Relaxed surfaces of Ti2N2ScGe (P63mc)

Miller indices refer to the conventional cell with roughly a = 3.1 Å, c = 18.0 Å. A slab's termination, or an adsorbate's site, needn't be the most stable one. Unless it was free, the lattice is the bulk crystal's, which may come from another functional.

A (10-10) slab (8 Ge, 16 N, 8 Sc and 16 Ti atoms), relaxed in r2SCAN:
48
Lattice="3.0949 0 0 0 17.9263 0 0 0 28.3011" pbc="T T F"
Ge 0 4.566 7.56
Sc 1.547 2.318 8.412
Ti 1.547 6.558 8.582
N 0 1.17 9.338
N 0 7.686 9.254
Ge 1.547 4.537 10.1
Ti 1.547 8.757 10.244
Ti 1.547 0.117 10.389
N 0 10.081 10.898
Sc 0 2.496 11.143
Ti 0 6.558 11.133
N 0 16.777 11.107
Sc 1.547 11.302 11.642
Ti 1.547 15.733 11.936
N 1.547 7.683 11.963
N 1.547 1.278 12.054
Ge 0 13.597 12.486
Ti 0 8.903 12.789
Ti 0 0.054 12.928
Ge 0 4.612 12.917
N 1.547 10.221 13.54
Ti 1.547 6.632 13.742
N 1.547 16.719 13.704
Sc 1.547 2.462 13.881
Sc 0 11.425 14.42
N 0 7.756 14.597
Ti 0 15.595 14.56
N 0 1.258 14.761
Ti 1.547 9.017 15.374
Ge 1.547 13.575 15.384
Ti 1.547 17.866 15.512
Ge 1.547 4.633 15.815
N 0 10.241 16.247
N 0 16.646 16.338
Ti 0 6.77 16.365
Sc 0 2.339 16.659
N 1.547 7.813 17.195
Sc 1.547 11.459 17.158
Ti 1.547 15.521 17.168
N 1.547 1.118 17.403
Ti 0 9.08 17.912
Ti 0 17.72 18.057
Ge 0 13.5 18.201
N 1.547 10.133 18.963
N 1.547 16.649 19.047
Ti 0 15.521 19.719
Sc 0 11.282 19.889
Ge 1.547 13.529 20.741

A (10-11) slab (8 Ge, 16 N, 8 Sc and 16 Ti atoms), relaxed in r2SCAN with the first 22 atoms held:
48
Lattice="3.0949 0 0 1.5474 18.1256 0 0 0 28.2699" pbc="T T F"
N 3.095 9.521 11.806
Ti 1.547 17.29 12.065
N 1.547 6.986 12.331
Ge 3.095 3.758 12.752
N 3.095 15.983 12.773
Sc 1.547 10.576 12.868
Sc 1.547 1.448 13.309
Ti 3.095 8.029 13.39
Ti 1.547 14.787 13.497
Ti 1.547 5.658 13.939
N 3.095 0.127 14.015
Ge 3.095 12.623 14.077
N 1.547 9.124 14.457
Ti 3.095 16.894 14.715
N 3.095 6.59 14.982
Ge 1.547 3.362 15.402
N 1.547 15.587 15.423
Sc 3.095 10.18 15.518
Sc 3.095 1.051 15.96
Ti 1.547 7.633 16.041
Ti 3.095 14.391 16.148
Ti 3.095 5.262 16.59
Ge 3.095 4.532 7.599
Sc 1.547 2.122 7.99
N 3.095 0.811 8.695
Ti 1.547 6.404 8.899
Ti 3.095 17.725 9.573
N 3.095 7.443 9.723
Ge 1.547 4.105 10.029
N 1.547 16.335 10.135
Sc 3.095 1.875 10.656
Ti 1.547 8.378 10.883
Ti 3.095 15.222 10.892
N 1.547 0.512 11.363
Ti 3.095 5.999 11.356
Ge 1.547 13.007 11.379
Ge 1.547 12.216 16.703
N 3.095 17.871 16.659
N 3.095 8.731 17.101
Ti 1.547 16.474 17.236
N 1.547 6.152 17.606
N 3.095 15.252 18.106
Sc 1.547 9.866 18.206
Ti 3.095 7.32 18.521
Ti 1.547 13.994 18.588
Ge 3.095 11.877 19.553
N 1.547 8.23 19.745
Sc 3.095 9.173 20.77

A (20-21) slab (16 Ge, 32 N, 16 Sc and 32 Ti atoms), relaxed in r2SCAN with the first 53 atoms held:
96
Lattice="3.0949 0 0 1.5474 35.9526 0 0 0 29.2133" pbc="T T F"
Ti 1.547 26.571 11.781
N 3.095 16.382 11.915
N 1.547 7.377 12.138
Ge 1.547 31.203 12.127
Sc 3.095 20.002 12.186
Sc 1.547 10.997 12.409
Ti 1.547 35.51 12.449
Ti 3.095 24.248 12.503
Ti 1.547 15.243 12.726
Ge 3.095 4.189 12.796
N 3.095 27.742 12.765
N 1.547 18.738 12.987
Ti 3.095 8.495 13.117
N 3.095 34.259 13.252
Sc 1.547 1.926 13.522
Ge 3.095 13.127 13.464
N 1.547 25.254 13.474
Sc 1.547 28.874 13.745
Ti 1.547 6.172 13.84
Ti 3.095 17.433 13.786
N 1.547 9.666 14.101
Ge 3.095 22.065 14.132
Ti 1.547 33.119 14.062
N 3.095 0.661 14.324
Ti 3.095 26.372 14.454
N 1.547 16.182 14.588
N 3.095 7.178 14.811
Ge 3.095 31.004 14.8
Sc 1.547 19.802 14.859
Sc 3.095 10.797 15.081
Ti 3.095 35.31 15.122
Ti 1.547 24.048 15.176
Ti 3.095 15.043 15.399
N 1.547 27.543 15.437
Ge 1.547 3.989 15.468
N 3.095 18.538 15.66
Ti 1.547 8.295 15.79
N 1.547 34.059 15.924
Ge 1.547 12.927 16.136
N 3.095 25.054 16.147
Sc 3.095 1.726 16.195
Sc 3.095 28.674 16.418
Ti 3.095 5.972 16.512
Ti 1.547 17.234 16.458
Ti 3.095 32.92 16.735
N 3.095 9.466 16.774
Ge 1.547 21.866 16.805
N 1.547 0.462 16.996
Ti 1.547 26.172 17.127
N 3.095 15.983 17.261
N 1.547 6.978 17.484
Sc 3.095 19.602 17.531
Ge 1.547 30.804 17.473
Ge 3.095 4.581 7.6
Sc 1.547 2.209 8.169
Ti 1.547 6.543 8.757
Ge 3.095 22.442 8.913
N 3.095 0.953 8.969
N 3.095 7.647 9.501
Sc 1.547 20.093 9.503
Ti 3.095 35.76 9.933
Ti 1.547 24.413 10.034
Ge 1.547 4.336 10.058
N 3.095 18.832 10.295
Ti 1.547 8.644 10.593
N 1.547 34.414 10.596
N 3.095 25.554 10.745
Sc 3.095 2.157 10.844
Ti 3.095 6.321 11.235
Ti 1.547 17.688 11.261
N 3.095 9.878 11.448
Ge 1.547 22.214 11.399
Ti 3.095 33.363 11.435
N 1.547 0.849 11.65
Ti 1.547 35.075 17.667
Sc 1.547 10.644 17.765
Ti 3.095 23.874 17.817
Ti 1.547 14.807 17.997
N 3.095 27.351 18.105
Ti 3.095 8.186 18.32
N 1.547 18.354 18.314
N 3.095 33.922 18.63
N 1.547 24.819 18.787
Ge 3.095 12.675 18.87
Ti 3.095 17.008 18.977
Sc 1.547 28.559 19.124
Ti 1.547 32.71 19.209
N 1.547 9.178 19.446
Ti 3.095 26.045 19.622
N 1.547 15.862 19.909
Ge 3.095 30.665 20.332
Sc 3.095 10.301 20.422
Ti 3.095 14.661 20.485
N 1.547 27.04 20.776
Ge 1.547 12.555 21.341
Sc 3.095 28.051 21.734

A (0001) slab (2 Ge, 4 N, 2 Sc and 4 Ti atoms), relaxed in r2SCAN with the first 5 atoms held:
12
Lattice="3.0949 0 0 -1.5474 2.6802 0 0 0 30.6236" pbc="T T F"
Ti 0 0 11.768
N 0 1.787 13.009
Sc 1.547 0.893 14.21
Ge 0 0 16.413
Ti 1.547 0.893 18.468
Ge 0 0 7.258
Ti 0 1.787 9.511
N 1.547 0.893 10.566
N 0 1.787 19.531
Ti 0 0 20.728
N 1.547 0.893 21.966
Sc 0 1.787 23.159

A (10-10) slab (8 Ge, 16 N, 8 Sc and 16 Ti atoms), relaxed in RPBE:
48
Lattice="3.1276 0 0 0 18.1773 0 0 0 28.4429" pbc="T T F"
Ge 0 4.63 7.569
Sc 1.564 2.335 8.439
Ti 1.564 6.66 8.615
N 0 1.168 9.349
N 0 7.806 9.272
Ge 1.564 4.599 10.149
Ti 1.564 8.886 10.28
Ti 1.564 0.116 10.422
N 0 10.235 10.927
N 0 16.998 11.14
Sc 0 2.51 11.182
Ti 0 6.668 11.174
Sc 1.564 11.443 11.699
N 1.564 7.799 12.013
Ti 1.564 15.97 11.993
N 1.564 1.288 12.102
Ge 0 13.79 12.574
Ti 0 9.03 12.848
Ti 0 0.052 12.984
Ge 0 4.675 12.975
N 1.564 10.361 13.611
Ti 1.564 6.747 13.804
N 1.564 16.961 13.775
Sc 1.564 2.475 13.941
Sc 0 11.564 14.502
Ti 0 15.836 14.639
N 0 7.872 14.667
N 0 1.272 14.832
Ti 1.564 9.141 15.458
Ge 1.564 13.764 15.468
Ti 1.564 18.118 15.595
Ge 1.564 4.701 15.869
N 0 10.376 16.341
N 0 16.888 16.43
Ti 0 6.881 16.45
Sc 0 2.354 16.744
N 1.564 7.91 17.303
Sc 1.564 11.599 17.26
Ti 1.564 15.757 17.269
N 1.564 1.146 17.516
Ti 0 9.205 18.021
Ti 0 17.974 18.163
Ge 0 13.688 18.294
N 1.564 10.257 19.094
N 1.564 16.895 19.17
Ti 0 15.749 19.828
Sc 0 11.424 20.003
Ge 1.564 13.719 20.874

A (10-10) slab with H added as an adsorbate (16 Ge, 1 H, 32 N, 16 Sc and 32 Ti atoms), relaxed in RPBE with the first 48 atoms held:
97
Lattice="6.2552 0 0 0 18.1773 0 0 0 28.4429" pbc="T T F"
Ge 0 4.63 6.319
Ge 3.128 4.63 6.319
Sc 1.564 2.335 7.189
Sc 4.691 2.335 7.189
Ti 1.564 6.66 7.365
Ti 4.691 6.66 7.365
N 0 7.806 8.022
N 3.128 7.806 8.022
N 0 1.168 8.099
N 3.128 1.168 8.099
Ge 1.564 4.599 8.899
Ge 4.691 4.599 8.899
Ti 1.564 8.886 9.03
Ti 4.691 8.886 9.03
Ti 1.564 0.116 9.172
Ti 4.691 0.116 9.172
N 0 10.235 9.677
N 3.128 10.235 9.677
Sc 0 2.51 9.932
Sc 3.128 2.51 9.932
Ti 0 6.668 9.924
Ti 3.128 6.668 9.924
N 0 16.998 9.89
N 3.128 16.998 9.89
Sc 1.564 11.443 10.449
Sc 4.691 11.443 10.449
Ti 1.564 15.97 10.743
Ti 4.691 15.97 10.743
N 1.564 7.799 10.763
N 4.691 7.799 10.763
N 1.564 1.288 10.852
N 4.691 1.288 10.852
Ge 0 13.79 11.324
Ge 3.128 13.79 11.324
Ti 0 9.03 11.598
Ti 3.128 9.03 11.598
Ti 0 0.052 11.734
Ti 3.128 0.052 11.734
Ge 0 4.675 11.725
Ge 3.128 4.675 11.725
N 1.564 10.361 12.361
N 4.691 10.361 12.361
N 1.564 16.961 12.525
N 4.691 16.961 12.525
Ti 1.564 6.747 12.554
Ti 4.691 6.747 12.554
Sc 1.564 2.475 12.691
Sc 4.691 2.475 12.691
Sc 0.003 11.566 13.261
Sc 3.125 11.566 13.261
N 0 7.877 13.413
N 3.128 7.877 13.413
Ti 0 15.833 13.396
Ti 3.128 15.833 13.396
N -0.001 1.27 13.582
N 3.128 1.27 13.582
Ti 1.564 9.146 14.203
Ti 4.691 9.145 14.203
Ge 1.564 13.756 14.227
Ge 4.691 13.762 14.199
Ti 1.564 18.12 14.338
Ti 4.691 18.122 14.341
Ge 1.564 4.702 14.603
Ge 4.691 4.703 14.614
N 0.004 10.384 15.106
N 3.123 10.384 15.106
Ti 0 6.879 15.187
Ti 3.127 6.879 15.187
N 3.129 16.884 15.18
N 6.253 16.884 15.18
Sc 0 2.362 15.485
Sc 3.128 2.362 15.485
N 1.564 7.903 16.042
N 4.691 7.907 16.044
Sc 4.691 11.615 16.028
Ti 1.564 15.747 16.028
Ti 4.691 15.737 16.026
Sc 1.564 11.589 16.086
N 1.564 1.155 16.255
N 4.691 1.154 16.256
Ti 3.13 9.188 16.755
Ti 6.253 9.188 16.755
Ti 0.004 17.988 16.895
Ti 3.124 17.988 16.895
Ge 0.006 13.675 17.091
Ge 3.122 13.675 17.091
N 4.691 10.254 17.735
N 1.564 10.224 17.887
N 1.564 16.921 17.909
N 4.691 16.915 17.91
Ti 0.006 15.794 18.576
Ti 3.122 15.794 18.576
Sc 3.213 11.272 18.919
Sc 6.17 11.272 18.919
Ge 4.691 13.761 19.52
Ge 1.564 13.708 19.598
H 4.691 10.741 20.252

A (10-10) slab with H added as an adsorbate (16 Ge, 1 H, 32 N, 16 Sc and 32 Ti atoms), relaxed in RPBE with the first 48 atoms held:
97
Lattice="6.2552 0 0 0 18.1773 0 0 0 28.4429" pbc="T T F"
Ge 0 4.63 6.319
Ge 3.128 4.63 6.319
Sc 1.564 2.335 7.189
Sc 4.691 2.335 7.189
Ti 1.564 6.66 7.365
Ti 4.691 6.66 7.365
N 0 7.806 8.022
N 3.128 7.806 8.022
N 0 1.168 8.099
N 3.128 1.168 8.099
Ge 1.564 4.599 8.899
Ge 4.691 4.599 8.899
Ti 1.564 8.886 9.03
Ti 4.691 8.886 9.03
Ti 1.564 0.116 9.172
Ti 4.691 0.116 9.172
N 0 10.235 9.677
N 3.128 10.235 9.677
Sc 0 2.51 9.932
Sc 3.128 2.51 9.932
Ti 0 6.668 9.924
Ti 3.128 6.668 9.924
N 0 16.998 9.89
N 3.128 16.998 9.89
Sc 1.564 11.443 10.449
Sc 4.691 11.443 10.449
Ti 1.564 15.97 10.743
Ti 4.691 15.97 10.743
N 1.564 7.799 10.763
N 4.691 7.799 10.763
N 1.564 1.288 10.852
N 4.691 1.288 10.852
Ge 0 13.79 11.324
Ge 3.128 13.79 11.324
Ti 0 9.03 11.598
Ti 3.128 9.03 11.598
Ti 0 0.052 11.734
Ti 3.128 0.052 11.734
Ge 0 4.675 11.725
Ge 3.128 4.675 11.725
N 1.564 10.361 12.361
N 4.691 10.361 12.361
N 1.564 16.961 12.525
N 4.691 16.961 12.525
Ti 1.564 6.747 12.554
Ti 4.691 6.747 12.554
Sc 1.564 2.475 12.691
Sc 4.691 2.475 12.691
Sc 0 11.561 13.259
Sc 3.128 11.569 13.259
N 0 7.877 13.415
N 3.128 7.875 13.413
Ti 0 15.833 13.399
Ti 3.128 15.834 13.392
N 0 1.27 13.584
N 3.128 1.271 13.581
Ti 1.565 9.145 14.206
Ti 4.69 9.145 14.206
Ge 1.553 13.761 14.22
Ge 4.702 13.761 14.22
Ti 1.564 18.122 14.34
Ti 4.691 18.122 14.34
Ge 1.562 4.702 14.611
Ge 4.693 4.702 14.611
N 0 10.379 15.107
N 3.128 10.382 15.1
Ti 0 6.882 15.193
Ti 3.128 6.878 15.19
N 0 16.886 15.183
N 3.128 16.886 15.175
Sc 0 2.358 15.49
Sc 3.128 2.362 15.486
N 1.564 7.906 16.049
N 4.691 7.906 16.049
Sc 1.566 11.599 16.044
Sc 4.689 11.599 16.044
Ti 1.572 15.746 16.026
Ti 4.684 15.746 16.026
N 1.564 1.151 16.257
N 4.691 1.151 16.257
Ti 0 9.187 16.765
Ti 3.128 9.181 16.75
Ti 0 17.978 16.905
Ti 3.128 17.99 16.893
Ge 0 13.675 17.013
Ge 3.128 13.673 17.12
N 1.568 10.252 17.823
N 4.687 10.252 17.823
N 1.555 16.908 17.911
N 4.7 16.908 17.911
Ti 0 15.731 18.55
Ti 3.128 15.826 18.592
Sc 0 11.299 18.92
Sc 3.128 11.262 18.857
Ge 1.715 13.721 19.583
Ge 4.54 13.721 19.583
H 0 10.435 20.6
